Relaxed structures: P63/mmc GaSe(0001) on I-42d ZnSiAs2(110)

7 cells of GaSe(0001) on 2 of ZnSiAs2(110), with [1-100] along [1-11]; the film is strained by +4.8% and −3.9% in the plane and −0.1% along its normal. The learned potential PET-MAD placed the film on the substrate, for up to three pairs of terminations. DFT then relaxed up to 6 Å on each side of the interface, with the rest of the substrate held and the rest of the film rigid, and the same atoms of each slab alone.

The interface (48 As, 42 Ga, 42 Se, 24 Si and 24 Zn atoms), relaxed in r2SCAN+rVV10:
180
Lattice="6.734 0 0 2.5526 12.8024 0 0 0 60.48" pbc="T T F"
As 1.37 3.942 7.024
As 6.013 10.343 7.024
As 5.725 0.596 7.329
As 3.635 6.998 7.329
Zn 6.029 3.013 7.823
Si 1.563 6.024 7.846
Zn 3.938 9.414 7.823
Si 6.207 12.425 7.846
As 2.271 0.794 9.32
Zn 2.264 3.272 9.268
As 6.914 7.196 9.32
Zn 6.907 9.673 9.268
Si 4.679 6.389 9.356
Si 2.588 12.79 9.356
As 4.592 4.024 9.461
As 2.501 10.425 9.461
As 5.685 0.818 11.314
As 3.595 7.219 11.314
Zn 3.385 0.008 11.378
Si 5.686 3.183 11.375
As 1.19 3.961 11.391
Zn 1.294 6.41 11.378
Si 3.595 9.584 11.375
As 5.833 10.363 11.391
Zn 0 0 13.338
Si 2.322 3.201 13.338
As 4.556 3.96 13.288
Zn 4.643 6.401 13.338
Si 6.965 9.602 13.338
As 2.466 10.362 13.288
As 2.293 0.841 13.387
As 6.936 7.242 13.387
Si 3.367 0 15.315
Zn 5.689 3.201 15.315
As 1.248 4.041 15.265
Si 1.276 6.401 15.315
Zn 3.598 9.602 15.315
As 5.891 10.442 15.265
As 5.602 0.76 15.364
As 3.511 7.161 15.364
As 2.235 0.76 17.242
As 6.878 7.161 17.242
Si 0 0 17.292
Zn 2.322 3.201 17.292
As 4.615 4.041 17.341
Si 4.643 6.401 17.292
Zn 6.965 9.602 17.292
As 2.524 10.442 17.341
As 5.66 0.841 19.219
As 3.569 7.242 19.219
Zn 3.367 0 19.269
Si 5.689 3.201 19.269
As 1.189 3.96 19.318
Zn 1.276 6.401 19.269
Si 3.598 9.602 19.269
As 5.833 10.362 19.318
Zn 0 0 21.245
Si 2.322 3.201 21.245
As 4.556 3.96 21.196
Zn 4.643 6.401 21.245
Si 6.965 9.602 21.245
As 2.466 10.362 21.196
As 2.293 0.841 21.295
As 6.936 7.242 21.295
Si 3.367 0 23.222
Zn 5.689 3.201 23.222
As 1.248 4.041 23.173
Si 1.276 6.401 23.222
Zn 3.598 9.602 23.222
As 5.891 10.442 23.173
As 5.602 0.76 23.272
As 3.511 7.161 23.272
As 2.231 0.756 25.167
Zn 2.347 3.21 25.186
As 4.645 4.025 25.246
Si 4.639 6.386 25.185
As 6.875 7.158 25.167
Zn 6.98 9.614 25.194
Si 2.548 12.782 25.182
As 2.547 10.421 25.252
As 5.654 0.826 27.099
As 3.564 7.223 27.11
Si 5.728 3.188 27.186
As 1.218 4.012 27.244
Si 3.617 9.587 27.203
As 5.835 10.427 27.248
Zn 3.319 0.107 27.296
Zn 7.963 6.493 27.287
Si 2.606 2.82 28.683
Si 7.226 9.226 28.668
Zn 4.997 6.195 28.764
Zn 2.896 12.603 28.757
As 4.695 3.772 29.219
As 2.564 10.186 29.227
As 2.415 0.754 29.549
As 7.073 7.155 29.531
Se 4.325 0.022 32.707
Se 0.814 1.859 32.716
Se 4.051 3.681 32.741
Se 7.315 5.493 32.719
Se 3.845 7.339 32.673
Se 7.098 9.186 32.712
Se 3.618 11.009 32.714
Ga 1.637 7.382 33.835
Ga 4.883 9.21 33.846
Ga 2.109 0.077 33.855
Ga 5.347 1.895 33.866
Ga 1.848 3.722 33.883
Ga 5.103 5.564 33.859
Ga 8.143 11.053 33.87
Ga 2.102 0.073 36.29
Ga 5.349 1.9 36.294
Ga 1.864 3.728 36.304
Ga 5.115 5.561 36.292
Ga 1.635 7.386 36.28
Ga 4.883 9.213 36.286
Ga 8.138 11.045 36.297
Se 4.308 0.027 37.439
Se 0.825 1.856 37.439
Se 4.075 3.684 37.439
Se 7.326 5.513 37.439
Se 3.843 7.342 37.439
Se 7.093 9.171 37.439
Se 3.61 11 37.439
Se 2.112 0.089 40.703
Se 5.363 1.918 40.703
Se 1.879 3.747 40.703
Se 5.13 5.576 40.703
Se 1.647 7.404 40.703
Se 4.897 9.233 40.703
Se 8.148 11.062 40.703
Ga 4.322 0.047 41.856
Ga 0.839 1.876 41.856
Ga 4.089 3.704 41.856
Ga 7.34 5.534 41.856
Ga 3.857 7.362 41.856
Ga 7.107 9.191 41.856
Ga 3.624 11.02 41.856
Ga 4.322 0.046 44.29
Ga 0.839 1.875 44.29
Ga 4.089 3.704 44.29
Ga 7.34 5.533 44.29
Ga 3.856 7.362 44.29
Ga 7.107 9.191 44.29
Ga 3.624 11.02 44.29
Se 2.111 0.089 45.44
Se 5.362 1.917 45.44
Se 1.879 3.746 45.44
Se 5.129 5.575 45.44
Se 1.646 7.404 45.44
Se 4.896 9.233 45.44
Se 8.147 11.062 45.44
Se 4.305 0.028 48.709
Se 0.821 1.857 48.709
Se 4.072 3.686 48.709
Se 7.323 5.515 48.709
Se 3.839 7.343 48.709
Se 7.09 9.172 48.709
Se 3.607 11.001 48.709
Ga 2.096 0.072 49.857
Ga 5.346 1.901 49.857
Ga 1.863 3.73 49.857
Ga 5.114 5.559 49.857
Ga 1.63 7.388 49.857
Ga 4.881 9.217 49.857
Ga 8.132 11.046 49.857
Ga 2.097 0.072 52.298
Ga 5.348 1.901 52.298
Ga 1.864 3.73 52.298
Ga 5.115 5.559 52.298
Ga 1.632 7.388 52.298
Ga 4.882 9.217 52.298
Ga 8.133 11.046 52.298
Se 4.306 0.028 53.45
Se 0.823 1.857 53.45
Se 4.073 3.686 53.45
Se 7.324 5.515 53.45
Se 3.841 7.344 53.45
Se 7.091 9.173 53.45
Se 3.608 11.002 53.45

The strained slab of P63/mmc GaSe(0001) alone (42 Ga and 42 Se atoms), relaxed in r2SCAN+rVV10:
84
Lattice="6.734 0 0 2.5526 12.8024 0 0 0 34.56" pbc="T T F"
Se 4.306 0.024 6.905
Se 0.823 1.853 6.905
Se 4.073 3.683 6.906
Se 7.325 5.512 6.904
Se 3.84 7.34 6.905
Se 7.09 9.169 6.905
Se 3.606 10.999 6.905
Ga 2.095 0.066 8.056
Ga 5.346 1.896 8.056
Ga 1.862 3.724 8.056
Ga 5.113 5.554 8.057
Ga 1.63 7.383 8.056
Ga 4.88 9.211 8.056
Ga 8.131 11.04 8.057
Ga 2.101 0.068 10.495
Ga 5.352 1.897 10.494
Ga 1.868 3.726 10.495
Ga 5.119 5.556 10.495
Ga 1.635 7.383 10.495
Ga 4.886 9.212 10.494
Ga 8.136 11.041 10.495
Se 4.31 0.025 11.645
Se 0.827 1.854 11.645
Se 4.077 3.683 11.645
Se 7.328 5.512 11.645
Se 3.845 7.341 11.645
Se 7.095 9.17 11.645
Se 3.612 10.999 11.645
Se 2.114 0.088 14.909
Se 5.365 1.917 14.909
Se 1.881 3.745 14.909
Se 5.132 5.574 14.909
Se 1.649 7.403 14.909
Se 4.899 9.232 14.909
Se 8.15 11.061 14.909
Ga 4.324 0.045 16.062
Ga 0.841 1.874 16.062
Ga 4.091 3.703 16.062
Ga 7.342 5.532 16.062
Ga 3.859 7.361 16.062
Ga 7.109 9.19 16.062
Ga 3.626 11.019 16.062
Ga 4.324 0.045 18.496
Ga 0.841 1.874 18.496
Ga 4.091 3.703 18.496
Ga 7.342 5.532 18.496
Ga 3.858 7.361 18.496
Ga 7.109 9.19 18.496
Ga 3.626 11.019 18.496
Se 2.113 0.087 19.646
Se 5.364 1.916 19.646
Se 1.881 3.745 19.646
Se 5.131 5.574 19.646
Se 1.648 7.403 19.646
Se 4.899 9.232 19.646
Se 8.149 11.061 19.646
Se 4.307 0.027 22.915
Se 0.823 1.855 22.915
Se 4.074 3.684 22.915
Se 7.325 5.513 22.915
Se 3.841 7.342 22.915
Se 7.092 9.171 22.915
Se 3.609 11 22.915
Ga 2.098 0.071 24.063
Ga 5.348 1.9 24.063
Ga 1.865 3.729 24.063
Ga 5.116 5.558 24.063
Ga 1.632 7.387 24.063
Ga 4.883 9.216 24.063
Ga 8.134 11.045 24.063
Ga 2.099 0.071 26.504
Ga 5.35 1.9 26.504
Ga 1.866 3.729 26.504
Ga 5.117 5.558 26.504
Ga 1.634 7.386 26.504
Ga 4.884 9.215 26.504
Ga 8.135 11.044 26.504
Se 4.308 0.027 27.656
Se 0.825 1.856 27.656
Se 4.075 3.685 27.656
Se 7.326 5.514 27.656
Se 3.843 7.343 27.656
Se 7.093 9.172 27.656
Se 3.61 11.001 27.656
